Relaxed structures from a DFT study of interstitial F at the 1/2⟨111⟩ 71° mixed dislocation in W (Im-3m)

They can include metastable forms and reference structures, such as a clean host or a free molecule. Learned potentials proposed many of the starting structures, and made any amorphous part.

The defect in the dipole's cell (FW609), relaxed in PBEsol with the first 420 atoms held:
610
Lattice="37.532 0 -0.4553 1.2473 31.2353 0.4388 0 0 8.1959" pbc="T T T"
W 36.922 8.81 -0.157
W 33.022 10.916 -0.154
W 36.726 13.341 -0.213
W 33.29 2.059 -0.055
W 29.279 4.149 -0.1
W 21.42 4.219 -0.142
W 37.208 4.397 -0.07
W 25.363 6.362 -0.116
W 33.159 6.452 -0.11
W 17.566 6.561 -0.118
W 29.231 8.595 -0.12
W 21.526 8.669 -0.101
W 25.385 10.83 -0.106
W 17.797 11.057 -0.054
W 29.192 13.066 -0.135
W 21.614 13.177 -0.065
W 37.399 0.061 0.01
W 13.908 8.953 -0.039
W 6.756 9.249 0.12
W 10.371 11.446 0.058
W 6.653 13.708 0.131
W 2.994 11.273 0.212
W 3.523 6.744 0.343
W 3.838 2.419 0.469
W 7.911 0.322 0.568
W 7.907 4.784 0.565
W 15.943 0.062 0.672
W 20.04 2.066 0.737
W 11.978 2.424 0.666
W 35.546 11.012 0.735
W 35.432 15.554 0.689
W 24.043 4.155 0.781
W 31.907 4.207 0.823
W 16.131 4.413 0.751
W 27.957 6.356 0.797
W 20.171 6.474 0.792
W 35.771 6.537 0.798
W 12.288 6.76 0.789
W 24.091 8.611 0.802
W 31.803 8.641 0.783
W 16.423 8.842 0.838
W 27.934 10.818 0.79
W 20.313 10.959 0.836
W 24.13 13.098 0.822
W 31.718 13.124 0.751
W 35.968 2.169 0.872
W 12.826 11.303 0.92
W 16.62 13.393 0.892
W 20.399 15.504 0.876
W 16.709 17.959 0.935
W 9.076 9.259 1.008
W 9.16 13.718 0.997
W 12.926 15.843 0.955
W 9.161 18.182 1.005
W 5.337 20.39 1.029
W 12.977 20.359 0.983
W 1.452 22.523 1.033
W 16.852 22.491 0.982
W 9.16 22.655 1.008
W 13.052 24.835 1.013
W 5.264 24.85 1.003
W 1.271 26.945 0.972
W 17.036 26.93 1.043
W 9.16 27.111 1.008
W 5.193 29.272 0.968
W 13.122 29.267 1.047
W 5.451 11.428 1.072
W 1.678 13.475 1.123
W 5.385 15.907 1.051
W 1.591 18.018 1.079
W 1.912 8.925 1.174
W 2.36 4.516 1.311
W 6.277 6.861 1.318
W 2.561 0.18 1.399
W 6.558 2.53 1.437
W 10.575 0.283 1.526
W 14.682 2.297 1.61
W 10.719 4.663 1.593
W 34.229 13.221 1.635
W 37.92 15.684 1.569
W 26.66 4.128 1.707
W 18.784 4.309 1.671
W 34.549 4.293 1.742
W 22.768 6.404 1.702
W 30.556 6.389 1.712
W 14.949 6.658 1.708
W 26.66 8.584 1.707
W 18.968 8.748 1.732
W 34.368 8.715 1.682
W 30.483 10.849 1.685
W 22.843 10.88 1.731
W 26.659 13.057 1.709
W 11.452 9.096 1.848
W 15.3 11.17 1.795
W 19.111 13.28 1.779
W 15.421 15.735 1.838
W 7.911 11.514 1.931
W 11.654 13.638 1.864
W 7.902 15.95 1.929
W 11.69 18.141 1.892
W 15.507 20.279 1.878
W 7.886 20.421 1.924
W 4.017 22.598 1.932
W 11.729 22.629 1.912
W 15.649 24.765 1.923
W 7.863 24.883 1.917
W 3.912 27.032 1.891
W 11.777 27.084 1.933
W 7.839 29.327 1.903
W 4.376 9.074 2.019
W 4.16 13.613 1.998
W 4.102 18.114 1.963
W 15.78 29.173 1.978
W 0.517 11.131 2.072
W 0.861 6.637 2.158
W 5.245 0.282 2.342
W 1.129 2.289 2.257
W 5.096 4.655 2.27
W 9.261 2.533 2.429
W 13.256 0.18 2.469
W 17.369 2.176 2.541
W 9.531 6.867 2.54
W 36.726 13.341 2.519
W 36.627 17.897 2.471
W 29.279 4.149 2.632
W 21.42 4.219 2.59
W 13.451 4.529 2.555
W 25.363 6.362 2.616
W 33.159 6.452 2.622
W 17.566 6.561 2.614
W 29.231 8.595 2.612
W 21.526 8.669 2.631
W 36.922 8.81 2.575
W 25.385 10.83 2.626
W 33.022 10.916 2.578
W 29.192 13.066 2.597
W 37.399 0.061 2.742
W 33.29 2.059 2.677
W 37.208 4.397 2.662
W 13.908 8.953 2.693
W 17.797 11.057 2.678
W 21.614 13.177 2.667
W 14.137 13.515 2.74
W 17.91 15.619 2.723
W 10.371 11.446 2.79
W 10.42 15.925 2.807
W 14.206 18.062 2.78
W 6.628 18.173 2.849
W 10.435 20.409 2.82
W 6.588 22.644 2.835
W 14.294 22.57 2.815
W 2.66 24.786 2.824
W 10.456 24.877 2.831
W 6.541 27.09 2.815
W 2.529 29.18 2.769
W 10.478 29.326 2.844
W 6.756 9.249 2.852
W 2.994 11.273 2.944
W 6.653 13.708 2.863
W 2.88 15.809 2.904
W 2.798 20.323 2.869
W 14.401 27.02 2.856
W 3.523 6.744 3.075
W 3.838 2.419 3.201
W 7.911 0.322 3.3
W 7.907 4.784 3.297
W 15.943 0.062 3.404
W 11.978 2.424 3.398
W 35.432 15.554 3.421
W 20.04 2.066 3.469
W 24.043 4.155 3.513
W 16.131 4.413 3.483
W 27.957 6.356 3.529
W 20.171 6.474 3.524
W 35.771 6.537 3.53
W 12.288 6.76 3.521
W 24.091 8.611 3.534
W 31.803 8.641 3.515
W 27.934 10.818 3.522
W 35.546 11.012 3.467
W 31.718 13.124 3.483
W 35.968 2.169 3.604
W 31.907 4.207 3.555
W 16.423 8.842 3.57
W 20.313 10.959 3.568
W 24.13 13.098 3.554
W 16.62 13.393 3.624
W 20.399 15.504 3.608
W 9.076 9.259 3.741
W 12.826 11.303 3.652
W 9.16 13.718 3.729
W 12.926 15.843 3.687
W 16.709 17.959 3.667
W 9.161 18.182 3.737
W 12.977 20.359 3.715
W 16.852 22.491 3.714
W 9.16 22.655 3.74
W 13.052 24.835 3.745
W 5.264 24.85 3.735
W 1.271 26.945 3.704
W 9.16 27.111 3.74
W 5.193 29.272 3.7
W 5.451 11.428 3.804
W 5.385 15.907 3.783
W 1.591 18.018 3.811
W 5.337 20.39 3.761
W 1.452 22.523 3.765
W 17.036 26.93 3.775
W 13.122 29.267 3.779
W 1.912 8.925 3.906
W 1.678 13.475 3.855
W 2.36 4.516 4.043
W 6.277 6.861 4.05
W 2.561 0.18 4.131
W 6.558 2.53 4.169
W 10.576 0.283 4.258
W 14.682 2.297 4.342
W 10.719 4.663 4.325
W 37.92 15.684 4.301
W 26.66 4.128 4.439
W 18.784 4.309 4.403
W 22.768 6.404 4.434
W 30.556 6.389 4.444
W 14.949 6.658 4.44
W 26.66 8.584 4.439
W 34.368 8.715 4.414
W 30.483 10.849 4.417
W 26.659 13.057 4.441
W 34.229 13.221 4.367
W 34.549 4.293 4.474
W 18.968 8.748 4.464
W 22.843 10.88 4.463
W 15.3 11.17 4.526
W 19.111 13.28 4.511
W 11.452 9.096 4.58
W 11.655 13.638 4.596
W 15.421 15.735 4.57
W 11.69 18.141 4.624
W 15.507 20.279 4.61
W 11.729 22.629 4.644
W 7.863 24.883 4.649
W 3.912 27.032 4.623
W 7.839 29.327 4.635
W 7.911 11.514 4.663
W 4.16 13.613 4.73
W 7.902 15.95 4.661
W 4.102 18.114 4.695
W 7.886 20.421 4.656
W 4.017 22.598 4.664
W 15.649 24.765 4.655
W 11.777 27.084 4.665
W 15.78 29.173 4.71
W 4.376 9.074 4.751
W 0.517 11.131 4.804
W 0.861 6.637 4.89
W 1.129 2.289 4.989
W 5.096 4.655 5.002
W 5.245 0.282 5.074
W 13.256 0.18 5.201
W 9.261 2.533 5.161
W 36.627 17.897 5.203
W 17.369 2.176 5.273
W 21.42 4.219 5.322
W 13.451 4.529 5.287
W 25.363 6.362 5.348
W 17.566 6.561 5.346
W 9.53 6.866 5.272
W 29.231 8.595 5.344
W 36.922 8.81 5.307
W 33.022 10.916 5.31
W 29.192 13.066 5.329
W 36.726 13.341 5.251
W 33.29 2.059 5.409
W 29.279 4.149 5.364
W 37.207 4.397 5.394
W 33.159 6.452 5.354
W 21.526 8.669 5.363
W 13.908 8.953 5.425
W 25.385 10.83 5.358
W 17.797 11.057 5.41
W 21.614 13.177 5.399
W 37.399 0.061 5.474
W 10.371 11.446 5.522
W 14.137 13.515 5.472
W 17.91 15.619 5.455
W 10.42 15.925 5.539
W 14.206 18.062 5.511
W 14.294 22.57 5.547
W 6.541 27.09 5.547
W 2.529 29.18 5.501
W 6.756 9.249 5.584
W 6.653 13.708 5.595
W 2.88 15.809 5.636
W 6.628 18.173 5.581
W 2.798 20.323 5.601
W 10.435 20.409 5.552
W 6.588 22.644 5.567
W 2.66 24.786 5.556
W 10.456 24.877 5.563
W 14.401 27.02 5.588
W 10.478 29.326 5.576
W 2.994 11.273 5.676
W 3.523 6.744 5.807
W 3.838 2.419 5.933
W 7.911 0.322 6.032
W 7.907 4.784 6.029
W 15.943 0.062 6.136
W 11.978 2.424 6.13
W 20.04 2.066 6.201
W 24.043 4.155 6.245
W 16.131 4.413 6.215
W 31.803 8.641 6.246
W 35.546 11.012 6.199
W 31.718 13.124 6.215
W 35.432 15.554 6.153
W 35.968 2.169 6.336
W 31.907 4.207 6.287
W 27.957 6.356 6.261
W 20.171 6.474 6.256
W 35.771 6.537 6.262
W 12.288 6.76 6.253
W 24.091 8.611 6.266
W 16.423 8.842 6.302
W 27.934 10.818 6.254
W 20.313 10.959 6.3
W 24.13 13.098 6.286
W 20.399 15.504 6.34
W 12.826 11.303 6.384
W 16.62 13.393 6.356
W 12.926 15.843 6.419
W 16.709 17.959 6.399
W 12.977 20.359 6.447
W 16.852 22.491 6.446
W 1.271 26.945 6.436
W 5.193 29.272 6.432
W 9.076 9.26 6.472
W 5.451 11.428 6.536
W 9.16 13.718 6.46
W 5.385 15.907 6.515
W 1.591 18.018 6.543
W 9.161 18.182 6.469
W 5.337 20.39 6.493
W 1.452 22.523 6.497
W 9.16 22.655 6.472
W 13.052 24.835 6.477
W 5.264 24.85 6.467
W 17.036 26.93 6.507
W 9.16 27.111 6.472
W 13.122 29.267 6.511
W 1.912 8.925 6.638
W 1.678 13.475 6.587
W 2.36 4.516 6.775
W 6.277 6.861 6.782
W 2.561 0.18 6.863
W 6.558 2.53 6.901
W 10.575 0.283 6.99
W 37.92 15.684 7.033
W 14.682 2.297 7.074
W 18.784 4.309 7.135
W 10.719 4.663 7.057
W 34.368 8.715 7.146
W 30.483 10.849 7.149
W 34.229 13.221 7.099
W 26.66 4.128 7.171
W 34.549 4.293 7.206
W 22.768 6.404 7.166
W 30.556 6.389 7.176
W 14.949 6.658 7.172
W 26.66 8.584 7.171
W 18.968 8.748 7.196
W 22.843 10.88 7.195
W 26.659 13.057 7.173
W 19.111 13.28 7.243
W 11.452 9.096 7.312
W 15.3 11.17 7.259
W 11.654 13.638 7.328
W 15.421 15.735 7.302
W 15.507 20.279 7.342
W 7.911 11.514 7.395
W 7.902 15.95 7.393
W 4.102 18.114 7.427
W 11.69 18.141 7.356
W 7.886 20.421 7.388
W 4.017 22.598 7.396
W 11.729 22.629 7.376
W 15.649 24.765 7.387
W 7.863 24.883 7.381
W 3.912 27.032 7.355
W 11.777 27.084 7.397
W 15.78 29.173 7.442
W 7.839 29.327 7.367
W 4.376 9.074 7.483
W 0.517 11.131 7.536
W 4.16 13.613 7.462
W 0.861 6.637 7.622
W 1.129 2.289 7.721
W 5.096 4.655 7.734
W 5.245 0.282 7.806
W 13.256 0.18 7.933
W 9.261 2.532 7.893
W 36.627 17.897 7.935
W 17.369 2.176 8.005
W 13.451 4.529 8.019
W 9.531 6.866 8.004
W 14.137 13.515 8.204
W 17.91 15.619 8.187
W 14.206 18.062 8.244
W 2.529 29.18 8.234
W 10.42 15.925 8.271
W 6.628 18.173 8.313
W 2.798 20.323 8.333
W 10.435 20.409 8.284
W 6.588 22.644 8.299
W 14.294 22.57 8.279
W 2.66 24.786 8.288
W 10.456 24.877 8.295
W 14.401 27.02 8.32
W 6.541 27.09 8.279
W 10.478 29.326 8.308
W 2.88 15.809 8.368
W 25.341 1.912 -0.131
W 25.956 24.308 0.16
W 22.341 26.719 0.151
W 22.562 31.063 0.242
W 26.567 28.697 0.276
W 30.575 30.956 0.37
W 30.762 26.591 0.464
W 34.702 28.958 0.46
W 35.31 20.105 0.642
W 34.986 24.603 0.563
W 31.663 17.624 0.716
W 31.467 22.158 0.684
W 27.979 1.91 0.811
W 27.919 15.287 0.785
W 27.911 19.711 0.79
W 24.163 17.596 0.852
W 20.512 20.064 0.922
W 24.342 22.134 0.889
W 20.841 24.581 1.002
W 25.058 26.588 1.1
W 21.126 28.952 1.1
W 25.242 30.96 1.184
W 29.28 28.708 1.289
W 33.261 31.063 1.317
W 33.482 26.733 1.413
W 37.388 29.074 1.388
W 37.81 20.224 1.523
W 33.926 22.311 1.539
W 29.688 24.342 1.462
W 37.589 24.702 1.462
W 34.144 17.761 1.591
W 30.376 19.807 1.643
W 22.699 1.971 1.665
W 30.625 1.968 1.747
W 30.436 15.329 1.663
W 26.659 17.519 1.717
W 26.746 21.982 1.701
W 22.894 15.395 1.758
W 19.199 17.844 1.822
W 22.986 19.929 1.798
W 19.388 22.393 1.877
W 23.448 24.476 1.931
W 19.677 26.833 1.96
W 23.833 28.824 2.039
W 19.874 31.181 2.041
W 27.928 26.421 2.141
W 27.908 30.91 2.141
W 36.155 26.848 2.334
W 31.994 28.83 2.253
W 35.956 31.181 2.25
W 36.44 22.425 2.417
W 32.337 24.495 2.384
W 32.941 15.428 2.541
W 32.833 19.963 2.5
W 25.343 1.912 2.601
W 25.4 15.311 2.64
W 29.168 17.527 2.584
W 29.073 21.984 2.591
W 21.682 17.722 2.707
W 25.444 19.794 2.657
W 18.019 20.18 2.769
W 21.896 22.282 2.76
W 26.207 24.361 2.848
W 18.246 24.679 2.832
W 22.342 26.723 2.882
W 18.447 29.067 2.903
W 26.553 28.701 3.005
W 22.561 31.062 2.975
W 30.576 30.957 3.107
W 30.758 26.597 3.196
W 34.7 28.958 3.192
W 34.983 24.604 3.29
W 31.662 17.625 3.448
W 35.311 20.105 3.373
W 31.459 22.167 3.417
W 27.978 1.911 3.542
W 27.918 15.288 3.517
W 27.909 19.723 3.515
W 24.165 17.599 3.583
W 24.359 22.146 3.612
W 20.513 20.067 3.654
W 20.84 24.583 3.736
W 25.069 26.588 3.824
W 21.128 28.952 3.832
W 25.244 30.956 3.915
W 29.261 28.699 4.008
W 33.263 31.063 4.049
W 33.482 26.731 4.142
W 37.388 29.074 4.12
W 29.607 24.374 4.156
W 37.589 24.702 4.193
W 34.144 17.761 4.322
W 37.81 20.224 4.255
W 33.925 22.31 4.268
W 22.699 1.972 4.398
W 30.436 15.329 4.394
W 26.66 17.518 4.448
W 30.376 19.811 4.374
W 26.749 21.97 4.441
W 30.625 1.967 4.48
W 22.893 15.394 4.491
W 22.988 19.934 4.528
W 19.199 17.844 4.554
W 19.387 22.392 4.608
W 23.478 24.479 4.641
W 19.676 26.834 4.691
W 27.903 26.467 4.837
W 23.831 28.821 4.773
W 19.874 31.181 4.773
W 27.91 30.912 4.877
W 31.99 28.829 4.985
W 35.957 31.181 4.983
W 36.44 22.426 5.148
W 32.364 24.491 5.099
W 36.156 26.847 5.065
W 32.836 19.958 5.231
W 25.342 1.911 5.332
W 32.94 15.428 5.273
W 29.169 17.528 5.314
W 29.076 21.986 5.33
W 25.4 15.312 5.371
W 21.682 17.722 5.437
W 25.443 19.786 5.385
W 18.019 20.179 5.501
W 21.896 22.285 5.489
W 26.087 24.305 5.501
W 18.246 24.678 5.564
W 22.343 26.72 5.613
W 18.446 29.067 5.636
W 26.549 28.702 5.734
W 22.562 31.063 5.706
W 30.577 30.96 5.834
W 30.765 26.587 5.919
W 34.701 28.959 5.923
W 34.986 24.602 6.024
W 35.312 20.104 6.105
W 31.474 22.151 6.144
W 27.919 15.287 6.248
W 31.663 17.622 6.179
W 27.913 19.711 6.244
W 27.98 1.912 6.275
W 24.165 17.598 6.316
W 24.347 22.132 6.344
W 20.514 20.066 6.386
W 20.84 24.581 6.463
W 25.08 26.585 6.556
W 21.127 28.951 6.564
W 25.245 30.953 6.649
W 29.264 28.704 6.744
W 33.262 31.064 6.782
W 29.868 24.297 6.89
W 37.59 24.702 6.925
W 33.488 26.733 6.873
W 37.389 29.074 6.852
W 37.81 20.224 6.987
W 33.932 22.307 7.001
W 22.699 1.972 7.128
W 30.436 15.329 7.127
W 34.145 17.76 7.056
W 30.375 19.806 7.106
F 27.693 24.473 7.116
W 30.626 1.969 7.212
W 22.893 15.394 7.222
W 26.66 17.517 7.181
W 26.716 21.914 7.188
W 19.199 17.844 7.286
W 22.987 19.932 7.262
W 19.386 22.393 7.34
W 23.456 24.473 7.379
W 19.674 26.832 7.423
W 23.831 28.821 7.503
W 19.874 31.181 7.505
W 27.91 30.916 7.608
W 27.978 26.537 7.653
W 31.992 28.825 7.716
W 35.956 31.181 7.715
W 36.157 26.847 7.797
W 36.442 22.426 7.881
W 32.38 24.489 7.852
W 32.94 15.428 8.006
W 29.168 17.525 8.048
W 32.834 19.961 7.964
W 29.087 21.955 8.049
W 25.4 15.312 8.103
W 25.447 19.79 8.122
W 21.681 17.721 8.169
W 18.02 20.18 8.233
W 21.89 22.28 8.222
W 18.243 24.678 8.296
W 18.446 29.067 8.367
